Relaxed structures: amorphous Ti0.5Zr0.5O1.45N0.36 on 4H-SiC

The learned potential PET-MAD made the insulator by melting and quenching. DFT then relaxed each cell, the stacks only partly.

A periodic stack with two interfaces, and hydrogen caps where the channel is cut (C120H24N14O59Si120Ti17Zr17), relaxed in r2SCAN:
371
Lattice="9.2284 5.328 0 -9.2284 5.328 0 0 0 43.4209" pbc="T T T"
Si -4.62 2.667 0.043
Si -1.535 2.679 0.041
Si -6.163 5.321 0.023
Si -3.057 5.329 0.019
Si 0.023 5.325 0.023
Si -4.601 7.982 0.023
Si 1.542 7.971 0.03
C 0.006 1.766 0.613
C -4.599 4.444 0.63
C -1.524 4.45 0.636
C 1.551 4.432 0.626
C 4.636 4.442 0.615
C -6.148 7.101 0.635
C -3.049 7.1 0.609
C 0.007 7.097 0.631
C 3.083 7.09 0.639
C 6.149 7.1 0.611
C 1.532 9.748 0.63
C -1.533 9.761 0.567
Si 0.003 1.77 2.504
Si 3.075 1.775 2.514
Si -4.611 4.441 2.52
Si -1.535 4.443 2.522
Si 1.542 4.437 2.514
Si 4.62 4.444 2.505
Si -3.068 7.104 2.506
Si -0.001 7.104 2.515
Si 3.077 7.099 2.523
Si 6.15 7.098 2.509
Si -1.538 9.766 2.483
Si 1.532 9.764 2.513
C -1.538 0.888 3.142
C 1.538 0.888 3.142
C -6.152 3.552 3.142
C -3.076 3.552 3.142
C 0 3.552 3.142
C 3.076 3.552 3.142
C 6.152 3.552 3.142
C -4.614 6.216 3.142
C -1.538 6.216 3.142
C 1.538 6.216 3.142
C 4.614 6.216 3.142
C 0 8.88 3.142
Si -1.538 0.888 5.036
Si 1.538 0.888 5.036
Si -6.152 3.552 5.036
Si -3.076 3.552 5.036
Si 0 3.552 5.036
Si 3.076 3.552 5.036
Si 6.152 3.552 5.036
Si -4.614 6.216 5.036
Si -1.538 6.216 5.036
Si 1.538 6.216 5.036
Si 4.614 6.216 5.036
Si 0 8.88 5.036
C -3.076 1.776 5.666
C 0 1.776 5.666
C 3.076 1.776 5.666
C -7.69 4.44 5.666
C -4.614 4.44 5.666
C -1.538 4.44 5.666
C 1.538 4.44 5.666
C 4.614 4.44 5.666
C 7.69 4.44 5.666
C -3.076 7.104 5.666
C 0 7.104 5.666
C 3.076 7.104 5.666
Si -3.076 1.776 7.554
Si 0 1.776 7.554
Si 3.076 1.776 7.554
Si -7.69 4.44 7.554
Si -4.614 4.44 7.554
Si -1.538 4.44 7.554
Si 1.538 4.44 7.554
Si 4.614 4.44 7.554
Si 7.69 4.44 7.554
Si -3.076 7.104 7.554
Si 0 7.104 7.554
Si 3.076 7.104 7.554
C 0 0 8.178
C -4.614 2.664 8.178
C -1.538 2.664 8.178
C 1.538 2.664 8.178
C 4.614 2.664 8.178
C -6.152 5.328 8.178
C -3.076 5.328 8.178
C 0 5.328 8.178
C 3.076 5.328 8.178
C 6.152 5.328 8.178
C -1.538 7.992 8.178
C 1.538 7.992 8.178
Si 0 0 10.071
Si -4.614 2.664 10.071
Si -1.538 2.664 10.071
Si 1.538 2.664 10.071
Si 4.614 2.664 10.071
Si -6.152 5.328 10.071
Si -3.076 5.328 10.071
Si 0 5.328 10.071
Si 3.076 5.328 10.071
Si 6.152 5.328 10.071
Si -1.538 7.992 10.071
Si 1.538 7.992 10.071
C -3.076 1.776 10.702
C 0 1.776 10.702
C 3.076 1.776 10.702
C -7.69 4.44 10.702
C -4.614 4.44 10.702
C -1.538 4.44 10.702
C 1.538 4.44 10.702
C 4.614 4.44 10.702
C 7.69 4.44 10.702
C -3.076 7.104 10.702
C 0 7.104 10.702
C 3.076 7.104 10.702
H -3.076 1.776 11.772
H 0 1.776 11.772
H 3.076 1.776 11.772
H -7.69 4.44 11.772
H -4.614 4.44 11.772
H -1.538 4.44 11.772
H 1.538 4.44 11.772
H 4.614 4.44 11.772
H 7.69 4.44 11.772
H -3.076 7.104 11.772
H 0 7.104 11.772
H 3.076 7.104 11.772
H -3.076 1.776 15.632
H 0 1.776 15.632
H 3.076 1.776 15.632
H -7.69 4.44 15.632
H -4.614 4.44 15.632
H -1.538 4.44 15.632
H 1.538 4.44 15.632
H 4.614 4.44 15.632
H 7.69 4.44 15.632
H -3.076 7.104 15.632
H 0 7.104 15.632
H 3.076 7.104 15.632
C -3.076 1.776 16.702
C 0 1.776 16.702
C 3.076 1.776 16.702
C -7.69 4.44 16.702
C -4.614 4.44 16.702
C -1.538 4.44 16.702
C 1.538 4.44 16.702
C 4.614 4.44 16.702
C 7.69 4.44 16.702
C -3.076 7.104 16.702
C 0 7.104 16.702
C 3.076 7.104 16.702
Si 0 0 17.333
Si -4.614 2.664 17.333
Si -1.538 2.664 17.333
Si 1.538 2.664 17.333
Si 4.614 2.664 17.333
Si -6.152 5.328 17.333
Si -3.076 5.328 17.333
Si 0 5.328 17.333
Si 3.076 5.328 17.333
Si 6.152 5.328 17.333
Si -1.538 7.992 17.333
Si 1.538 7.992 17.333
C 0 0 19.227
C -4.614 2.664 19.227
C -1.538 2.664 19.227
C 1.538 2.664 19.227
C 4.614 2.664 19.227
C -6.152 5.328 19.227
C -3.076 5.328 19.227
C 0 5.328 19.227
C 3.076 5.328 19.227
C 6.152 5.328 19.227
C -1.538 7.992 19.227
C 1.538 7.992 19.227
Si -3.076 1.776 19.85
Si 0 1.776 19.85
Si 3.076 1.776 19.85
Si -7.69 4.44 19.85
Si -4.614 4.44 19.85
Si -1.538 4.44 19.85
Si 1.538 4.44 19.85
Si 4.614 4.44 19.85
Si 7.69 4.44 19.85
Si -3.076 7.104 19.85
Si 0 7.104 19.85
Si 3.076 7.104 19.85
C -3.076 1.776 21.738
C 0 1.776 21.738
C 3.076 1.776 21.738
C -7.69 4.44 21.738
C -4.614 4.44 21.738
C -1.538 4.44 21.738
C 1.538 4.44 21.738
C 4.614 4.44 21.738
C 7.69 4.44 21.738
C -3.076 7.104 21.738
C 0 7.104 21.738
C 3.076 7.104 21.738
Si -1.538 0.888 22.369
Si 1.538 0.888 22.369
Si -6.152 3.552 22.369
Si -3.076 3.552 22.369
Si 0 3.552 22.369
Si 3.076 3.552 22.369
Si 6.152 3.552 22.369
Si -4.614 6.216 22.369
Si -1.538 6.216 22.369
Si 1.538 6.216 22.369
Si 4.614 6.216 22.369
Si 0 8.88 22.369
C -1.538 0.888 24.262
C 1.538 0.888 24.262
C -6.152 3.552 24.262
C -3.076 3.552 24.262
C 0 3.552 24.262
C 3.076 3.552 24.262
C 6.152 3.552 24.262
C -4.614 6.216 24.262
C -1.538 6.216 24.262
C 1.538 6.216 24.262
C 4.614 6.216 24.262
C 0 8.88 24.262
Si -3.078 1.782 24.891
Si 0.003 1.775 24.901
Si 3.074 1.774 24.907
Si -7.686 4.437 24.881
Si -4.615 4.447 24.901
Si -1.538 4.442 24.884
Si 1.535 4.439 24.897
Si 4.609 4.438 24.889
Si -3.087 7.098 24.911
Si -0.001 7.098 24.873
Si 3.073 7.104 24.896
Si -1.537 9.767 24.876
C -0.017 7.096 26.745
C -3.083 1.795 26.784
C 0.004 1.772 26.812
C 3.06 1.773 26.814
C -1.539 4.44 26.762
C 1.526 4.443 26.793
C 4.598 4.446 26.767
C 7.687 4.44 26.755
C -4.623 4.458 26.797
C -3.109 7.093 26.833
C 3.058 7.107 26.797
C 1.542 9.758 26.762
Si 6.15 5.337 27.347
Si -1.559 7.991 27.339
Si -4.634 2.678 27.415
Si -1.536 2.668 27.38
Si -6.173 5.323 27.414
Si -0.017 5.327 27.407
Si 3.063 5.334 27.403
Si 1.503 7.983 27.376
Si 0.001 10.635 27.381
Si 1.537 2.679 27.453
Si 4.578 2.686 27.462
Si -3.063 5.296 27.451
O -4.696 2.803 29.025
O -1.446 2.795 29.032
O 6.138 5.315 28.956
O -1.503 7.913 28.981
O 1.311 8 29.035
O 0.119 10.506 29.004
O 1.622 2.764 29.1
O 4.438 2.804 29.094
O -2.967 5.086 29.099
O -6.251 5.292 29.116
O 3.029 5.313 29.058
N -0.049 5.362 29.17
Ti -0.311 7.13 30.037
Ti -1.41 4.122 30.205
Ti 1.204 9.65 30.195
Zr 4.917 4.629 30.317
Zr -4.619 4.248 30.413
Ti 1.631 4.759 30.364
Zr 2.853 1.835 30.552
N 3.076 3.899 31.245
O 0.135 3.739 31.262
O -7.916 5.747 31.326
N -4.646 6.225 31.267
O 0.085 8.619 31.299
O -2.91 3.687 31.395
O 1.461 6.292 31.405
O 4.881 6.414 31.44
O -1.413 6.472 31.43
O -3.177 8.75 31.412
N -6.317 3.673 31.541
O -1.45 1.43 31.765
Ti -3.329 7.096 32.107
Ti -3.049 1.895 32.427
Ti 2.882 7.314 32.476
O 2.189 2.097 32.576
Zr 0.1 2.136 32.776
Ti -7.378 4.602 33.079
Zr -0.326 7.376 33.085
Ti 3.256 3.544 33.176
N 3.253 5.537 33.62
O -4.406 7.973 33.634
N 1.58 8.078 33.582
O 4.555 7.854 33.654
O 0.178 0.271 33.802
O -1.245 3.269 33.815
O -2.414 6.321 33.751
N 6.362 6.039 34.053
O -1.365 8.664 34.191
O -6.3 5.005 34.425
O 0.105 5.853 34.525
N 1.969 3.487 34.638
Ti 7.812 5.212 34.867
Ti 1.945 5.32 34.903
Ti 4.711 6.51 34.872
Zr -1.576 4.857 34.995
Zr -3.112 7.812 35.245
O 6.569 4.253 36.143
O 3.123 5.695 36.237
Ti -6.45 4.803 36.281
O -1.002 0.819 36.439
Ti 2.508 2.74 36.364
O -2.563 6.308 36.384
O -4.817 7.873 36.526
O -1.509 3.719 36.662
N 5.238 7.156 36.666
N 1.829 1.095 36.755
O 2.318 8.464 36.836
O -4.719 4.821 36.886
O 1.279 3.688 37.27
Zr -0.111 2.271 37.664
Zr -3.199 3.41 37.772
Zr 6.489 5.549 37.763
Zr 3.323 7.003 37.816
Zr -4.281 6.595 38.087
N -2.048 2.003 38.725
O 4.829 5.509 38.852
O -4.993 2.969 39.221
O -3.084 5.123 39.151
O -3.409 7.966 39.185
O -5.674 5.87 39.337
O -0.281 4.452 39.431
O 7.653 4.706 39.374
O 2.2 6.293 39.396
O -0.515 7.349 39.368
O 0.495 1.713 39.535
O 3.101 3.452 39.483
O 1.256 9.575 39.58
Zr 4.839 3.968 40.317
Zr -1.36 5.856 40.321
Ti -0.332 8.906 40.258
Zr 1.514 4.189 40.36
Ti -7.545 5.766 40.483
Zr -1.415 1.194 40.572
Zr -4.664 4.566 40.596
Ti 2.979 7.009 40.897
N -9.17 5.293 41.616
N -6.211 5.266 41.749
N 3.095 5.326 41.661
O 6.199 5.386 41.68
O -1.375 7.891 41.713
O -1.593 2.686 41.831
O 1.542 2.686 41.776
O 4.681 2.707 41.838
O -3.039 5.288 41.766
O 0.046 5.311 41.794
O 1.59 7.848 41.785
O 4.464 8.05 41.793
Si 1.548 2.656 43.415
Si 3.094 5.303 43.414
Si 6.161 5.329 43.352
Si -1.508 7.979 43.363
Si 0.018 10.642 43.362

A periodic stack with two interfaces, and hydrogen caps where the channel is cut (C120H24N14O59Si120Ti17Zr17), relaxed in r2SCAN:
371
Lattice="9.2284 5.328 0 -9.2284 5.328 0 0 0 43.524" pbc="T T T"
Si 1.574 2.651 0.027
Si -9.22 5.327 0
Si -6.14 5.311 0.04
Si 3.092 5.304 0.04
Si 0.064 5.364 0.017
Si -1.539 7.973 0
Si 1.556 7.999 0.06
C -3.033 1.755 0.552
C 0.025 1.77 0.64
C -7.686 4.446 0.639
C -4.598 4.405 0.6
C -1.506 4.446 0.561
C 1.555 4.427 0.635
C 4.64 4.399 0.606
C -3.065 7.045 0.568
C -6.121 7.098 0.631
C 0.005 7.117 0.641
C -1.526 9.751 0.608
C 3.083 7.083 0.655
Si -3.065 1.77 2.485
Si 0.002 1.775 2.517
Si -7.691 4.443 2.522
Si -4.607 4.434 2.497
Si -1.536 4.443 2.486
Si 1.538 4.436 2.522
Si 4.621 4.428 2.506
Si -6.143 7.106 2.517
Si -3.077 7.085 2.486
Si -0.003 7.106 2.524
Si 3.079 7.102 2.524
Si -1.537 9.766 2.509
C -1.538 0.888 3.142
C 1.538 0.888 3.142
C -6.152 3.552 3.142
C -3.076 3.552 3.142
C 0 3.552 3.142
C 3.076 3.552 3.142
C 6.152 3.552 3.142
C -4.614 6.216 3.142
C -1.538 6.216 3.142
C 1.538 6.216 3.142
C 4.614 6.216 3.142
C 0 8.88 3.142
Si -1.538 0.888 5.036
Si 1.538 0.888 5.036
Si -6.152 3.552 5.036
Si -3.076 3.552 5.036
Si 0 3.552 5.036
Si 3.076 3.552 5.036
Si 6.152 3.552 5.036
Si -4.614 6.216 5.036
Si -1.538 6.216 5.036
Si 1.538 6.216 5.036
Si 4.614 6.216 5.036
Si 0 8.88 5.036
C -3.076 1.776 5.666
C 0 1.776 5.666
C 3.076 1.776 5.666
C -7.69 4.44 5.666
C -4.614 4.44 5.666
C -1.538 4.44 5.666
C 1.538 4.44 5.666
C 4.614 4.44 5.666
C 7.69 4.44 5.666
C -3.076 7.104 5.666
C 0 7.104 5.666
C 3.076 7.104 5.666
Si -3.076 1.776 7.554
Si 0 1.776 7.554
Si 3.076 1.776 7.554
Si -7.69 4.44 7.554
Si -4.614 4.44 7.554
Si -1.538 4.44 7.554
Si 1.538 4.44 7.554
Si 4.614 4.44 7.554
Si 7.69 4.44 7.554
Si -3.076 7.104 7.554
Si 0 7.104 7.554
Si 3.076 7.104 7.554
C 0 0 8.178
C -4.614 2.664 8.178
C -1.538 2.664 8.178
C 1.538 2.664 8.178
C 4.614 2.664 8.178
C -6.152 5.328 8.178
C -3.076 5.328 8.178
C 0 5.328 8.178
C 3.076 5.328 8.178
C 6.152 5.328 8.178
C -1.538 7.992 8.178
C 1.538 7.992 8.178
Si 0 0 10.071
Si -4.614 2.664 10.071
Si -1.538 2.664 10.071
Si 1.538 2.664 10.071
Si 4.614 2.664 10.071
Si -6.152 5.328 10.071
Si -3.076 5.328 10.071
Si 0 5.328 10.071
Si 3.076 5.328 10.071
Si 6.152 5.328 10.071
Si -1.538 7.992 10.071
Si 1.538 7.992 10.071
C -3.076 1.776 10.702
C 0 1.776 10.702
C 3.076 1.776 10.702
C -7.69 4.44 10.702
C -4.614 4.44 10.702
C -1.538 4.44 10.702
C 1.538 4.44 10.702
C 4.614 4.44 10.702
C 7.69 4.44 10.702
C -3.076 7.104 10.702
C 0 7.104 10.702
C 3.076 7.104 10.702
H -3.076 1.776 11.772
H 0 1.776 11.772
H 3.076 1.776 11.772
H -7.69 4.44 11.772
H -4.614 4.44 11.772
H -1.538 4.44 11.772
H 1.538 4.44 11.772
H 4.614 4.44 11.772
H 7.69 4.44 11.772
H -3.076 7.104 11.772
H 0 7.104 11.772
H 3.076 7.104 11.772
H -3.076 1.776 15.632
H 0 1.776 15.632
H 3.076 1.776 15.632
H -7.69 4.44 15.632
H -4.614 4.44 15.632
H -1.538 4.44 15.632
H 1.538 4.44 15.632
H 4.614 4.44 15.632
H 7.69 4.44 15.632
H -3.076 7.104 15.632
H 0 7.104 15.632
H 3.076 7.104 15.632
C -3.076 1.776 16.702
C 0 1.776 16.702
C 3.076 1.776 16.702
C -7.69 4.44 16.702
C -4.614 4.44 16.702
C -1.538 4.44 16.702
C 1.538 4.44 16.702
C 4.614 4.44 16.702
C 7.69 4.44 16.702
C -3.076 7.104 16.702
C 0 7.104 16.702
C 3.076 7.104 16.702
Si 0 0 17.333
Si -4.614 2.664 17.333
Si -1.538 2.664 17.333
Si 1.538 2.664 17.333
Si 4.614 2.664 17.333
Si -6.152 5.328 17.333
Si -3.076 5.328 17.333
Si 0 5.328 17.333
Si 3.076 5.328 17.333
Si 6.152 5.328 17.333
Si -1.538 7.992 17.333
Si 1.538 7.992 17.333
C 0 0 19.227
C -4.614 2.664 19.227
C -1.538 2.664 19.227
C 1.538 2.664 19.227
C 4.614 2.664 19.227
C -6.152 5.328 19.227
C -3.076 5.328 19.227
C 0 5.328 19.227
C 3.076 5.328 19.227
C 6.152 5.328 19.227
C -1.538 7.992 19.227
C 1.538 7.992 19.227
Si -3.076 1.776 19.85
Si 0 1.776 19.85
Si 3.076 1.776 19.85
Si -7.69 4.44 19.85
Si -4.614 4.44 19.85
Si -1.538 4.44 19.85
Si 1.538 4.44 19.85
Si 4.614 4.44 19.85
Si 7.69 4.44 19.85
Si -3.076 7.104 19.85
Si 0 7.104 19.85
Si 3.076 7.104 19.85
C -3.076 1.776 21.738
C 0 1.776 21.738
C 3.076 1.776 21.738
C -7.69 4.44 21.738
C -4.614 4.44 21.738
C -1.538 4.44 21.738
C 1.538 4.44 21.738
C 4.614 4.44 21.738
C 7.69 4.44 21.738
C -3.076 7.104 21.738
C 0 7.104 21.738
C 3.076 7.104 21.738
Si -1.538 0.888 22.369
Si 1.538 0.888 22.369
Si -6.152 3.552 22.369
Si -3.076 3.552 22.369
Si 0 3.552 22.369
Si 3.076 3.552 22.369
Si 6.152 3.552 22.369
Si -4.614 6.216 22.369
Si -1.538 6.216 22.369
Si 1.538 6.216 22.369
Si 4.614 6.216 22.369
Si 0 8.88 22.369
C -1.538 0.888 24.262
C 1.538 0.888 24.262
C -6.152 3.552 24.262
C -3.076 3.552 24.262
C 0 3.552 24.262
C 3.076 3.552 24.262
C 6.152 3.552 24.262
C -4.614 6.216 24.262
C -1.538 6.216 24.262
C 1.538 6.216 24.262
C 4.614 6.216 24.262
C 0 8.88 24.262
Si -0.009 1.778 24.884
Si 3.077 1.778 24.884
Si -4.62 4.44 24.917
Si -1.536 4.439 24.894
Si 1.538 4.448 24.885
Si 4.607 4.437 24.881
Si -3.075 7.107 24.88
Si 0.002 7.106 24.912
Si 3.068 7.101 24.93
Si 6.143 7.105 24.888
Si -1.534 9.769 24.899
Si 1.532 9.769 24.909
C -3.079 7.118 26.749
C -0.035 1.805 26.76
C 3.063 1.802 26.778
C -1.547 4.441 26.787
C 4.591 4.432 26.758
C -7.716 4.461 26.801
C -4.641 4.453 26.842
C 1.526 4.466 26.764
C 7.689 4.456 26.789
C -0.005 7.111 26.83
C 6.11 7.104 26.775
C 3.045 7.099 26.873
Si 1.503 2.696 27.335
Si 6.124 5.309 27.346
Si -1.589 2.658 27.385
Si -0.007 5.326 27.411
Si -6.197 5.376 27.415
Si -3.074 5.356 27.417
Si -4.604 7.993 27.363
Si -1.551 8.008 27.425
Si -0.023 0.061 27.46
Si 3.07 5.289 27.481
Si 1.506 8.03 27.487
Si 4.585 7.989 27.461
O -1.797 2.644 29.039
O 1.45 2.749 28.962
O 6.013 5.281 28.973
O -4.45 7.967 29.035
O 0.043 5.219 29.088
O -6.312 5.479 29.075
N -2.945 5.46 29.112
O 4.535 7.977 29.137
N -0.014 0.248 29.174
N 3.073 5.025 29.214
N -1.551 8.037 29.154
O 1.472 8.203 29.158
Ti -2.86 7.101 30.076
Zr -6.052 3.811 30.318
Zr -1.68 4.333 30.348
Ti 1.505 4.606 30.25
Zr 1.291 1.289 30.398
Ti 4.223 3.932 30.392
Zr 6.203 6.675 30.389
Zr -0.235 9.191 30.373
O 2.719 3.151 31.107
O 0.103 3.499 31.054
O -7.718 4.621 31.204
O -4.872 4.985 31.391
O -2.879 3.102 31.486
O 4.993 5.349 31.462
O -2.054 5.96 31.503
O -3.687 8.219 31.487
N 7.633 5.721 31.572
N 1.709 5.334 32.086
O 3.464 7.939 32.121
N -1.149 8.453 32.114
O 0.852 1.646 32.427
Ti 6.503 4.407 32.439
Ti 1.254 3.468 32.846
Zr -4.356 3.982 32.967
Ti 2.618 6.61 33.132
Ti -1.939 7.123 33.065
Zr -1.104 1.555 33.373
O -0.298 3.472 33.871
O -3.455 5.722 33.939
O 6.518 5.653 33.968
O -2.87 3.047 34.075
O 2.609 3.03 34.071
O -2.724 8.521 34.135
O -0.848 6.168 34.238
O 3.872 6.069 34.308
O 1.503 7.638 34.294
O -5.862 4.736 34.396
N -0.232 0.243 34.724
Zr -1.853 4.451 35.103
Zr 1.337 9.635 35.102
Ti 7.416 4.512 35.265
Ti -4.736 5.984 35.323
O 1.437 5.011 35.423
Ti 0.524 6.494 35.604
Ti 2.571 3.502 35.792
O -0.399 8.643 35.944
Ti 4.746 6.086 35.956
O -5.113 7.56 36.272
N -3.657 5.052 36.446
O -1.575 3.015 36.497
N 6.329 5.198 36.695
O 1.433 2.481 36.767
O 3.77 4.698 36.76
O -0.961 5.811 36.818
O 4.249 7.513 36.925
N -7.199 4.822 36.978
O 1.322 7.315 37.102
O -2.469 7.682 37.108
Ti 1.352 1.006 37.804
Zr 5.307 3.577 37.754
Ti -2.727 5.869 37.761
Zr -0.557 7.968 37.975
Zr 2.822 8.375 38.142
Zr -1.791 2.377 38.269
O -0.329 0.901 38.617
O -2.498 4.374 38.978
O -3.887 6.912 39.027
O -1.989 8.995 39.235
O 0.888 8.699 39.282
O 2.169 1.38 39.469
O -0.336 3.252 39.523
O -5.283 4.36 39.519
O -0.518 6.46 39.466
O 5.814 7.29 39.496
O 4.776 4.256 39.606
N 2.678 6.843 39.569
Zr -5.289 6.316 40.422
Ti 1.1 7.233 40.428
Ti -3.905 3.557 40.522
Zr -1.151 4.802 40.581
Zr 4.289 6.045 40.551
Zr 0.363 1.666 40.708
Ti -2.921 8.844 40.766
N -3.083 5.029 41.596
O -1.24 2.784 41.819
O 6.101 5.102 41.809
O -4.481 7.827 41.779
N 4.608 7.815 41.795
O -0.044 0.138 41.888
O 1.606 2.603 41.908
O 3.137 5.286 41.948
O -6.116 5.403 41.945
O 0.189 5.548 41.886
O -1.676 8.037 41.868
O 1.531 8.046 41.966
Si -3.076 5.251 43.378
Si -1.469 2.668 43.474
Si 6.17 5.286 43.496
Si -4.587 7.942 43.477
Si 4.61 7.949 43.498
